Relaxed structures from a DFT study of interstitial H in amorphous In-Ga-Zn oxide (In:Ga:Zn = 3:1:1)

They can include metastable forms and reference structures, such as a clean host or a free molecule. Learned potentials proposed many of the starting structures, and made any amorphous part.

A periodic cell (Ga14HIn42O98Zn14, charge +1), relaxed in r2SCAN:
169
Lattice="13.0672 0 0 0 13.0672 0 0 0 13.0672" pbc="T T T"
O 4.205 11.16 0.017
O 3.609 5.376 0.122
Ga 5.433 2.003 0.202
Ga 0.021 8.649 0.347
Ga 12.55 3.799 0.431
O 6.562 9.461 0.489
O 0.222 10.42 0.457
O 6.961 2.865 0.776
O 1.204 3.064 0.805
O 6.641 6.513 0.889
O 11.895 2.011 0.975
In 2.497 7.128 1.038
O 9.293 1.099 1.223
In 7.99 8.139 1.277
In 4.622 9.534 1.291
O 2.448 0.204 1.416
O 9.263 4.244 1.43
Zn 4.227 12.428 1.413
O 5.541 0.714 1.485
In 9.719 11.263 1.5
In 2.871 3.992 1.629
In 7.282 4.742 1.597
In 0.363 12.217 1.662
O 11.953 4.968 1.783
O 0.53 7.881 1.893
In 7.462 0.871 2.148
Ga 10.889 1.125 2.226
O 9.579 9.299 2.185
O 11.316 12.389 2.172
O 2.142 5.703 2.527
O 3.155 8.558 2.541
O 7.931 11.828 2.454
Ga 10.216 5.316 2.571
O 8.77 6.666 2.763
O 4.942 11.065 2.786
O 3.647 2.806 3.1
In 0.15 6.166 3.103
O 6.811 8.739 3.079
Zn 1.2 9.262 3.128
Ga 6.752 10.575 3.131
O 0.397 0.713 3.31
In 2.463 1.11 3.335
O 0.974 11.083 3.302
O 6.559 4.79 3.481
O 10.854 1.963 3.864
O 11.17 6.47 3.878
H 10.03 3.302 3.972
In 9.813 8.176 3.973
O 7.615 1.518 4.074
O 9.648 4.214 4.201
In 6.849 6.813 4.182
In 12.894 2.384 4.528
O 0.168 4.518 4.534
O 0.937 7.766 4.475
In 3.071 7.809 4.634
O 3.678 0.225 4.749
Zn 0.289 12.178 4.682
Zn 4.093 2.915 4.943
In 7.398 3.529 4.907
O 4.898 6.958 4.854
O 6.551 11.12 4.939
In 4.368 11.374 4.908
O 11.212 9.268 5.055
Zn 7.302 12.988 5.111
O 1.743 2.042 5.281
O 3.218 9.744 5.365
In 11.216 5.061 5.52
O 8.153 7.971 5.509
O 11.768 12.795 5.593
O 9.11 12.614 5.819
In 10.226 1.322 5.896
O 5.725 2.724 5.93
Zn 12.703 8.225 5.925
In 10.534 11.031 5.877
O 6.941 5.437 6.028
O 3.346 4.213 6.143
O 11.627 3.056 6.189
In 1.39 5.084 6.198
Zn 7.222 9.616 6.176
O 1.12 11.982 6.49
O 8.376 2.53 6.626
In 4.771 5.819 6.588
O 12.636 6.258 6.588
O 2.66 6.75 6.577
In 2.474 0.611 6.666
O 6.676 0.066 7.018
O 8.828 10.28 7.124
O 3.724 11.926 7.095
O 9.913 5.556 7.185
In 2.358 10.335 7.175
Ga 6.576 1.896 7.309
In 7.911 6.627 7.404
O 0.725 9.043 7.403
O 5.922 10.04 7.539
Zn 8.373 12.149 7.629
Zn 9.213 3.869 7.7
In 12.498 12.723 7.707
O 11.308 11.044 7.8
O 10.956 1.147 7.939
Zn 5.451 11.88 7.922
O 3.635 1.836 7.979
Zn 12.35 2.639 7.99
Ga 3.264 3.652 8.044
O 0.763 1.266 8.091
O 1.475 4.139 8.126
O 5.677 7.222 8.09
O 11.165 8.31 8.145
Zn 1.798 7.46 8.179
O 4.694 4.742 8.403
In 11.646 6.273 8.46
Ga 9.602 9.256 8.464
O 3.184 8.857 8.639
Ga 5.068 8.888 8.648
O 8.485 7.879 8.927
In 12.514 9.78 8.894
O 6.351 2.088 9.121
O 7.399 5.318 9.161
O 11.976 4.112 9.255
O 9.422 3.195 9.431
O 0.505 6.681 9.442
O 8.594 12.782 9.374
Zn 9.809 1.276 9.533
Ga 5.533 5.963 9.592
O 0.312 11.834 9.564
O 5.184 12.537 9.715
Zn 1.195 0.565 9.854
In 4.272 1.483 9.919
O 9.818 10.126 10.079
In 0.853 3.954 10.182
O 2.987 3.388 10.334
In 7.371 3.513 10.362
O 10.709 6.171 10.417
O 5.102 9.623 10.414
Ga 10.497 4.257 10.587
O 3.921 6.5 10.598
In 6.988 0.23 10.664
In 8.503 6.606 10.707
O 10.673 0.138 10.885
O 6.511 7.309 10.885
O 12.49 9.336 10.903
Ga 9.463 11.762 10.934
O 2.786 0.318 10.996
In 3.042 8.379 10.976
O 2.314 10.299 10.955
O 0.527 2.006 11.064
In 3.994 11.489 11.091
O 5.638 4.584 11.253
O 8.21 1.812 11.384
In 12.742 6.765 11.36
In 6.926 9.481 11.517
O 7.659 11.472 11.499
O 5.462 1.287 11.619
O 8.752 4.663 11.591
In 0.511 11.107 11.556
Ga 3.857 4.245 11.691
In 10.526 9.146 11.824
O 11.042 3.233 12.044
O 0.193 4.851 11.996
In 11.884 1.198 12.088
O 8.678 8.226 12.185
O 1.356 7.736 12.344
In 5.305 6.578 12.416
O 10.22 11.045 12.597
In 1.971 1.412 12.725
O 0.359 12.931 12.697
O 11.601 7.715 12.877
O 3.987 8.133 12.938
O 3.768 2.783 13.035
In 9.104 2.822 12.973

A periodic cell (Ga14HIn42O98Zn14, charge +1), relaxed in HSE06:
169
Lattice="13.0672 0 0 0 13.0672 0 0 0 13.0672" pbc="T T T"
O 4.225 11.156 0.014
O 3.607 5.364 0.111
Ga 5.458 2.008 0.195
Ga 0.034 8.647 0.321
Ga 12.551 3.795 0.424
O 0.227 10.416 0.442
O 6.561 9.446 0.511
O 6.954 2.897 0.783
O 1.212 3.061 0.768
O 6.642 6.502 0.877
O 11.905 2.011 0.967
In 2.493 7.121 1.03
O 9.288 1.156 1.243
In 7.985 8.123 1.288
In 4.616 9.533 1.285
O 2.458 0.201 1.416
O 5.584 0.696 1.446
O 9.262 4.285 1.396
Zn 4.245 12.429 1.407
In 9.734 11.23 1.525
In 2.861 3.983 1.614
In 7.29 4.755 1.61
In 0.355 12.21 1.655
O 11.963 4.962 1.782
O 0.53 7.871 1.869
O 11.309 12.4 2.139
In 7.477 0.852 2.152
Ga 10.893 1.136 2.217
O 9.57 9.284 2.204
O 2.118 5.688 2.483
O 3.155 8.549 2.534
O 7.946 11.814 2.456
Ga 10.224 5.316 2.566
O 8.782 6.666 2.768
O 4.953 11.047 2.78
O 3.612 2.814 3.102
In 0.153 6.164 3.095
O 6.828 8.726 3.095
Zn 1.208 9.255 3.096
Ga 6.76 10.561 3.128
O 0.407 0.722 3.312
In 2.465 1.103 3.326
O 0.934 11.072 3.283
O 6.6 4.803 3.497
O 10.882 1.944 3.87
O 11.181 6.468 3.875
H 10.062 3.301 3.969
In 9.806 8.161 3.981
O 7.587 1.509 4.066
O 9.689 4.21 4.179
In 6.842 6.815 4.211
In 12.915 2.397 4.529
O 0.951 7.761 4.456
O 0.185 4.526 4.551
In 3.075 7.824 4.635
O 3.651 0.19 4.726
Zn 0.296 12.183 4.675
Zn 4.058 2.94 4.95
In 7.373 3.512 4.911
O 4.882 6.944 4.855
O 6.546 11.112 4.932
In 4.378 11.369 4.894
O 11.184 9.26 5.069
Zn 7.319 12.979 5.124
O 1.755 2.032 5.278
O 3.229 9.751 5.358
In 11.228 5.061 5.511
O 8.15 7.956 5.519
O 11.766 12.759 5.601
O 9.125 12.604 5.83
In 10.256 1.292 5.882
O 5.71 2.708 5.923
Zn 12.713 8.227 5.904
In 10.536 11.013 5.914
O 6.916 5.436 6.043
O 11.63 3.051 6.178
O 3.329 4.237 6.157
In 1.381 5.109 6.225
Zn 7.226 9.615 6.196
O 1.133 11.994 6.484
O 8.376 2.525 6.598
In 4.753 5.845 6.607
O 12.623 6.261 6.59
O 2.646 6.768 6.577
In 2.481 0.608 6.658
O 6.686 0.067 7.026
O 8.834 10.277 7.146
O 3.726 11.933 7.078
O 9.922 5.531 7.176
In 2.363 10.348 7.155
Ga 6.581 1.896 7.301
In 7.915 6.584 7.415
O 0.719 9.078 7.386
O 5.931 10.049 7.563
Zn 8.38 12.152 7.644
Zn 9.284 3.812 7.676
In 12.514 12.716 7.703
O 11.32 11.054 7.822
O 10.962 1.137 7.926
Zn 5.442 11.89 7.926
O 3.607 1.842 7.992
Zn 12.355 2.632 7.981
Ga 3.257 3.661 8.046
O 0.762 1.257 8.086
O 1.475 4.157 8.147
O 5.661 7.237 8.099
Zn 1.799 7.504 8.181
O 11.155 8.32 8.165
O 4.663 4.771 8.409
In 11.636 6.287 8.459
Ga 9.584 9.241 8.486
O 3.181 8.906 8.629
Ga 5.062 8.901 8.662
O 8.498 7.837 8.917
In 12.514 9.772 8.89
O 6.345 2.107 9.104
O 7.369 5.329 9.177
O 11.985 4.103 9.255
O 9.426 3.182 9.426
O 0.466 6.757 9.427
O 8.584 12.787 9.394
Zn 9.822 1.258 9.533
Ga 5.521 5.981 9.596
O 0.329 11.838 9.562
O 5.18 12.547 9.727
Zn 1.2 0.557 9.853
In 4.272 1.484 9.914
O 9.769 10.117 10.098
In 0.846 3.909 10.191
In 7.368 3.523 10.345
O 2.979 3.383 10.356
O 10.71 6.157 10.403
O 5.106 9.632 10.43
Ga 10.496 4.251 10.58
O 3.938 6.561 10.591
In 6.984 0.243 10.672
In 8.496 6.608 10.717
O 10.644 0.139 10.928
O 6.521 7.326 10.909
O 12.469 9.395 10.898
O 2.796 0.327 11.003
In 3.062 8.404 11.001
O 2.33 10.309 10.985
Ga 9.438 11.757 10.957
O 0.518 1.983 11.067
In 4.002 11.497 11.099
O 5.624 4.595 11.248
In 12.75 6.745 11.347
O 8.176 1.84 11.395
In 6.922 9.483 11.547
In 0.519 11.112 11.549
O 7.629 11.48 11.499
O 5.464 1.319 11.6
O 8.753 4.665 11.563
Ga 3.869 4.204 11.714
In 10.52 9.149 11.821
O 11.03 3.223 12.041
O 0.182 4.838 11.973
In 11.883 1.195 12.095
O 8.684 8.223 12.197
O 1.362 7.729 12.329
In 5.302 6.569 12.411
O 10.173 11.022 12.617
In 1.97 1.396 12.727
O 0.358 12.927 12.701
O 11.621 7.722 12.832
In 9.088 2.845 12.966
O 3.989 8.118 12.957
O 3.781 2.767 13.053

A periodic cell (Ga14In42O98Zn14), relaxed in r2SCAN:
168
Lattice="13.0672 0 0 0 13.0672 0 0 0 13.0672" pbc="T T T"
O 4.206 11.154 0.027
O 3.599 5.375 0.111
Ga 5.436 1.988 0.2
Ga 0.029 8.653 0.331
Ga 12.533 3.785 0.455
O 6.569 9.461 0.476
O 0.235 10.421 0.451
O 6.943 2.87 0.782
O 1.202 3.061 0.81
O 6.619 6.505 0.882
O 11.911 1.982 0.978
In 2.495 7.131 1.035
O 9.296 1.098 1.216
In 7.974 8.128 1.286
In 4.641 9.524 1.306
O 2.465 0.229 1.425
Zn 4.22 12.426 1.425
O 5.56 0.691 1.469
O 9.21 4.252 1.454
In 9.716 11.253 1.505
In 2.865 3.998 1.623
In 7.229 4.741 1.638
In 0.375 12.223 1.665
O 11.909 4.908 1.821
O 0.529 7.872 1.875
O 11.319 12.374 2.148
In 7.473 0.878 2.157
Ga 10.887 1.115 2.232
O 9.563 9.296 2.191
O 2.126 5.703 2.516
O 3.155 8.555 2.538
O 7.93 11.827 2.458
Ga 10.139 5.208 2.712
O 8.702 6.682 2.786
O 4.935 11.073 2.793
O 3.672 2.822 3.088
In 0.115 6.149 3.075
O 6.752 8.749 3.063
Zn 1.188 9.247 3.123
Ga 6.749 10.581 3.14
O 0.422 0.688 3.292
O 0.978 11.066 3.295
In 2.468 1.145 3.359
O 6.485 4.762 3.513
O 10.905 1.899 3.868
O 11.178 6.491 3.853
In 9.813 8.157 3.97
O 7.634 1.511 4.08
In 6.862 6.803 4.191
O 9.517 4.416 4.347
In 12.863 2.395 4.492
O 0.166 4.517 4.512
O 0.936 7.754 4.461
In 3.066 7.803 4.628
Zn 0.296 12.178 4.668
O 3.682 0.229 4.75
O 4.899 6.971 4.849
Zn 4.296 3.025 4.853
In 7.584 3.58 4.887
O 6.548 11.124 4.946
In 4.364 11.373 4.91
O 11.21 9.253 5.061
Zn 7.311 12.988 5.109
O 1.681 2.031 5.282
O 3.221 9.736 5.368
In 11.156 5.049 5.508
O 8.158 7.99 5.509
O 11.773 12.757 5.59
In 10.236 1.331 5.834
O 9.119 12.606 5.814
O 5.844 2.799 5.91
Zn 12.7 8.195 5.909
In 10.534 11.017 5.881
O 6.936 5.473 6.038
O 3.372 4.199 6.088
O 11.625 3.07 6.205
In 1.383 5.06 6.161
Zn 7.224 9.614 6.184
O 1.13 11.978 6.482
In 2.477 0.62 6.643
In 4.787 5.826 6.578
O 12.618 6.237 6.572
O 2.652 6.726 6.566
O 8.436 2.498 6.653
O 6.683 0.081 7.014
O 8.827 10.284 7.137
O 3.726 11.927 7.09
In 2.355 10.335 7.172
Ga 6.633 1.92 7.291
O 9.921 5.556 7.261
In 7.936 6.606 7.418
O 0.724 9.029 7.39
O 5.921 10.049 7.543
Zn 8.387 12.166 7.62
Zn 9.342 3.807 7.69
In 12.503 12.717 7.689
O 11.306 11.038 7.81
O 10.97 1.14 7.913
Zn 5.456 11.896 7.912
O 3.651 1.835 7.954
Zn 12.379 2.632 7.97
Ga 3.276 3.644 7.973
O 0.78 1.255 8.091
O 1.488 4.126 8.1
O 5.663 7.229 8.096
Zn 1.803 7.446 8.166
O 11.166 8.304 8.167
O 4.677 4.746 8.392
In 11.659 6.264 8.459
Ga 9.602 9.255 8.47
O 3.177 8.859 8.633
Ga 5.063 8.895 8.647
O 8.482 7.879 8.935
In 12.524 9.774 8.887
O 6.364 2.095 9.107
O 7.376 5.331 9.184
O 11.991 4.095 9.263
O 0.515 6.668 9.442
O 8.6 12.79 9.372
Zn 9.842 1.261 9.508
O 9.439 3.179 9.45
Ga 5.522 5.966 9.585
O 0.322 11.83 9.552
O 5.185 12.545 9.709
Zn 1.197 0.558 9.853
In 4.271 1.492 9.901
O 9.797 10.124 10.087
In 0.866 3.945 10.177
O 2.981 3.375 10.351
In 7.38 3.517 10.354
O 10.723 6.163 10.424
O 5.098 9.632 10.412
Ga 10.508 4.251 10.601
O 3.923 6.518 10.588
In 6.989 0.247 10.652
In 8.502 6.606 10.714
O 10.677 0.131 10.884
O 6.512 7.326 10.892
O 12.489 9.35 10.9
Ga 9.454 11.763 10.938
O 2.791 0.322 10.992
In 3.047 8.392 10.974
O 2.323 10.312 10.954
O 0.523 1.998 11.062
In 4.006 11.501 11.101
O 5.63 4.584 11.249
O 8.19 1.824 11.405
In 12.745 6.745 11.361
In 6.932 9.479 11.508
In 0.516 11.112 11.55
O 7.646 11.481 11.489
O 5.451 1.293 11.607
O 8.758 4.665 11.588
Ga 3.862 4.222 11.701
In 10.526 9.143 11.821
O 0.191 4.835 12.002
In 11.88 1.193 12.095
O 11.035 3.229 12.067
O 8.685 8.22 12.19
O 1.36 7.735 12.329
In 5.296 6.578 12.404
O 10.207 11.04 12.596
In 1.971 1.413 12.726
O 0.369 12.928 12.693
O 11.611 7.717 12.866
O 3.985 8.137 12.94
O 3.772 2.777 13.047
In 9.086 2.841 12.992

A periodic cell (Ga14In42O98Zn14), relaxed in HSE06:
168
Lattice="13.0672 0 0 0 13.0672 0 0 0 13.0672" pbc="T T T"
O 4.22 11.159 0.021
O 3.6 5.366 0.103
Ga 5.461 1.998 0.186
Ga 0.037 8.649 0.308
Ga 12.532 3.782 0.448
O 0.233 10.417 0.44
O 6.56 9.448 0.496
O 6.935 2.906 0.783
O 1.208 3.059 0.774
O 6.618 6.498 0.87
O 11.918 1.983 0.973
In 2.489 7.124 1.027
O 9.29 1.159 1.235
In 7.963 8.116 1.3
In 4.625 9.531 1.294
O 2.477 0.235 1.429
O 5.604 0.678 1.423
O 9.204 4.297 1.425
Zn 4.237 12.434 1.419
In 9.727 11.219 1.529
In 2.855 3.989 1.607
In 7.229 4.755 1.65
In 0.363 12.218 1.663
O 11.914 4.9 1.82
O 0.524 7.861 1.853
O 11.306 12.384 2.117
In 7.485 0.858 2.158
Ga 10.887 1.125 2.225
O 9.556 9.277 2.208
O 2.099 5.687 2.471
O 3.152 8.547 2.528
O 7.941 11.812 2.456
Ga 10.136 5.213 2.707
O 8.699 6.684 2.8
O 4.941 11.06 2.785
O 3.638 2.836 3.095
In 0.112 6.143 3.065
O 6.77 8.741 3.081
Zn 1.189 9.239 3.093
Ga 6.75 10.57 3.137
O 0.428 0.691 3.286
O 0.931 11.053 3.279
In 2.464 1.147 3.359
O 6.515 4.77 3.527
O 11.179 6.486 3.848
O 10.932 1.869 3.881
In 9.803 8.146 3.98
O 7.619 1.498 4.068
In 6.859 6.805 4.217
O 9.533 4.404 4.335
O 0.949 7.746 4.442
In 12.871 2.401 4.496
O 0.173 4.519 4.526
In 3.071 7.817 4.626
O 3.656 0.2 4.731
Zn 0.303 12.184 4.664
Zn 4.308 3.071 4.845
O 4.886 6.964 4.85
In 7.6 3.57 4.881
O 6.539 11.12 4.94
In 4.37 11.372 4.897
O 11.185 9.245 5.074
Zn 7.331 12.979 5.12
O 1.669 2.008 5.282
O 3.228 9.744 5.356
In 11.16 5.047 5.497
O 8.16 7.983 5.516
O 11.773 12.723 5.604
In 10.261 1.295 5.833
O 9.135 12.589 5.826
O 5.861 2.795 5.895
Zn 12.711 8.195 5.89
In 10.541 10.997 5.92
O 6.921 5.482 6.05
O 3.364 4.219 6.088
O 11.614 3.069 6.205
In 1.376 5.082 6.177
Zn 7.228 9.612 6.204
O 1.143 11.985 6.479
In 2.484 0.617 6.635
O 8.457 2.485 6.627
In 4.775 5.854 6.594
O 12.604 6.237 6.57
O 2.639 6.739 6.562
O 6.696 0.085 7.021
O 3.73 11.93 7.071
In 2.361 10.343 7.15
O 8.835 10.278 7.16
Ga 6.655 1.925 7.277
O 9.932 5.526 7.256
In 7.949 6.556 7.433
O 0.719 9.059 7.377
O 5.93 10.058 7.567
Zn 8.391 12.163 7.636
Zn 9.443 3.737 7.671
In 12.522 12.709 7.69
O 11.322 11.046 7.834
O 10.986 1.131 7.91
Zn 5.448 11.908 7.913
O 3.63 1.842 7.961
Zn 12.402 2.625 7.96
Ga 3.269 3.651 7.957
O 0.786 1.241 8.09
O 1.486 4.133 8.106
O 5.643 7.243 8.109
Zn 1.804 7.484 8.165
O 11.158 8.312 8.189
O 4.644 4.772 8.391
In 11.65 6.275 8.456
Ga 9.587 9.238 8.493
O 3.173 8.903 8.624
Ga 5.057 8.909 8.662
O 8.496 7.836 8.927
In 12.525 9.764 8.886
O 6.366 2.115 9.084
O 7.348 5.341 9.2
O 12.004 4.084 9.263
O 0.481 6.734 9.426
O 8.593 12.794 9.391
Zn 9.86 1.241 9.514
O 9.449 3.164 9.45
Ga 5.505 5.979 9.587
O 0.336 11.832 9.558
O 5.18 12.558 9.718
Zn 1.201 0.548 9.859
In 4.27 1.498 9.892
O 9.751 10.114 10.106
In 0.863 3.902 10.186
In 7.381 3.525 10.335
O 2.97 3.372 10.373
O 10.726 6.148 10.412
O 5.1 9.643 10.428
Ga 10.511 4.246 10.596
O 3.934 6.572 10.584
In 6.986 0.263 10.656
In 8.491 6.608 10.727
O 10.649 0.13 10.932
O 6.52 7.346 10.915
O 12.467 9.403 10.897
O 2.804 0.334 11.001
In 3.062 8.415 10.996
O 2.336 10.321 10.982
Ga 9.429 11.757 10.96
O 0.513 1.976 11.068
In 4.011 11.51 11.104
O 5.615 4.599 11.239
In 12.752 6.725 11.348
O 8.161 1.851 11.415
In 6.926 9.483 11.538
In 0.522 11.114 11.548
O 7.616 11.49 11.487
O 5.457 1.336 11.581
O 8.759 4.669 11.562
Ga 3.871 4.192 11.72
In 10.518 9.145 11.82
O 0.181 4.823 11.98
In 11.88 1.19 12.105
O 11.024 3.223 12.068
O 8.687 8.217 12.204
O 1.363 7.729 12.316
In 5.292 6.574 12.399
O 10.157 11.015 12.617
In 1.973 1.397 12.731
O 0.37 12.923 12.701
O 11.627 7.721 12.822
In 9.069 2.867 12.986
O 3.983 8.126 12.954
O 3.784 2.765 13.061

A periodic cell (Ga14HIn42O98Zn14, charge +1), relaxed in r2SCAN:
169
Lattice="13.0672 0 0 0 13.0672 0 0 0 13.0672" pbc="T T T"
O 3.591 5.364 0.107
Ga 5.426 1.954 0.195
Ga 0.035 8.656 0.334
O 6.614 9.496 0.442
O 0.143 10.43 0.439
Ga 12.535 3.769 0.458
O 6.918 2.862 0.795
O 1.2 3.022 0.815
O 6.55 6.549 0.926
O 11.902 1.977 0.97
In 2.481 7.115 1.044
O 9.291 1.121 1.216
In 8.008 8.121 1.248
O 2.488 0.143 1.391
O 5.577 0.626 1.426
O 9.172 4.3 1.426
In 9.698 11.269 1.511
Zn 4.207 12.364 1.505
In 2.855 3.978 1.622
In 7.184 4.753 1.62
In 4.856 9.203 1.59
In 0.344 12.201 1.662
O 11.894 4.893 1.816
O 0.533 7.876 1.88
In 7.463 0.924 2.151
Ga 10.88 1.122 2.23
O 11.3 12.378 2.155
O 9.477 9.336 2.252
O 2.092 5.67 2.496
O 7.915 11.863 2.453
O 3.158 8.469 2.613
Ga 10.123 5.208 2.7
O 8.667 6.713 2.786
O 4.916 11.02 2.768
O 6.584 8.772 2.99
O 3.681 2.788 3.067
In 0.097 6.136 3.066
Zn 1.164 9.225 3.164
Ga 6.769 10.622 3.153
O 0.424 0.677 3.266
In 2.466 1.119 3.331
O 0.968 11.046 3.289
O 6.466 4.758 3.506
O 11.158 6.49 3.835
O 10.912 1.903 3.867
In 9.807 8.155 3.987
O 7.627 1.523 4.077
In 6.847 6.785 4.186
O 9.503 4.423 4.331
In 12.868 2.395 4.485
O 0.151 4.518 4.518
O 0.916 7.721 4.474
O 3.679 0.196 4.717
In 3.041 7.781 4.692
Zn 0.282 12.171 4.652
Zn 4.279 3.034 4.838
In 7.578 3.582 4.877
O 4.896 6.978 4.865
O 6.535 11.13 4.943
In 4.347 11.349 4.92
O 11.204 9.25 5.073
Zn 7.312 13.002 5.102
O 1.691 2.022 5.251
O 3.196 9.728 5.387
In 11.144 5.043 5.497
O 8.122 8.017 5.46
O 11.765 12.745 5.588
In 10.238 1.322 5.827
O 9.114 12.601 5.807
O 5.83 2.819 5.902
Zn 12.681 8.184 5.912
In 10.526 11.012 5.894
O 6.935 5.478 6.035
O 3.353 4.22 6.065
O 11.613 3.068 6.204
In 1.36 5.085 6.17
Zn 7.203 9.607 6.201
O 1.116 11.984 6.462
In 2.471 0.621 6.623
O 8.436 2.497 6.634
In 4.79 5.82 6.583
O 12.594 6.236 6.573
O 2.647 6.734 6.612
O 6.688 0.096 6.998
O 8.808 10.283 7.141
O 3.706 11.935 7.088
In 2.32 10.356 7.176
Ga 6.634 1.936 7.271
O 9.91 5.549 7.257
In 7.932 6.585 7.426
O 0.712 9.022 7.376
O 5.87 10.046 7.516
Zn 8.389 12.176 7.616
Zn 9.379 3.778 7.674
In 12.503 12.713 7.685
O 11.283 11.051 7.84
O 10.971 1.136 7.912
O 3.642 1.848 7.925
Ga 3.257 3.652 7.936
Zn 5.459 11.909 7.861
Zn 12.38 2.632 7.964
O 0.778 1.251 8.076
O 1.473 4.122 8.095
O 5.626 7.24 8.105
Zn 1.796 7.465 8.205
O 11.141 8.305 8.176
O 4.651 4.748 8.396
In 11.645 6.262 8.462
Ga 9.58 9.256 8.477
Ga 5.019 8.903 8.641
O 3.122 8.927 8.705
O 8.461 7.873 8.927
In 12.516 9.761 8.868
O 6.369 2.114 9.085
O 7.349 5.34 9.188
O 11.99 4.09 9.263
O 9.436 3.172 9.442
O 0.492 6.682 9.447
O 8.6 12.784 9.375
Zn 9.852 1.251 9.514
O 0.422 11.781 9.513
Ga 5.499 5.972 9.584
O 5.202 12.596 9.644
Zn 1.214 0.557 9.831
In 4.274 1.538 9.869
O 9.707 10.101 10.114
In 0.863 3.927 10.178
In 7.375 3.52 10.346
O 2.974 3.373 10.363
O 10.716 6.152 10.426
O 5.099 9.653 10.399
In 6.988 0.279 10.622
Ga 10.507 4.24 10.592
O 3.929 6.584 10.597
In 8.507 6.592 10.706
O 10.691 0.094 10.876
O 6.525 7.338 10.91
O 12.482 9.38 10.886
Ga 9.417 11.763 10.95
O 2.812 0.328 10.969
O 0.52 1.976 11.049
In 3.066 8.437 11.036
In 4.023 11.538 10.976
O 5.612 4.601 11.247
O 2.391 10.361 11.27
O 8.203 1.826 11.401
In 12.75 6.721 11.373
In 6.972 9.446 11.454
In 0.488 11.13 11.543
O 7.587 11.497 11.495
O 5.463 1.354 11.566
O 8.746 4.657 11.583
Ga 3.863 4.183 11.726
In 10.538 9.147 11.817
O 0.204 4.817 12.012
In 11.868 1.193 12.087
O 11.031 3.226 12.061
O 8.712 8.188 12.198
O 1.368 7.739 12.333
In 5.275 6.578 12.393
O 10.152 11.028 12.602
In 1.968 1.391 12.715
O 0.362 12.932 12.695
O 11.621 7.717 12.858
In 9.081 2.857 12.989
O 4.013 8.17 13.03
O 4.695 11.321 12.958
H 5.667 11.303 12.996
O 3.764 2.749 13.059
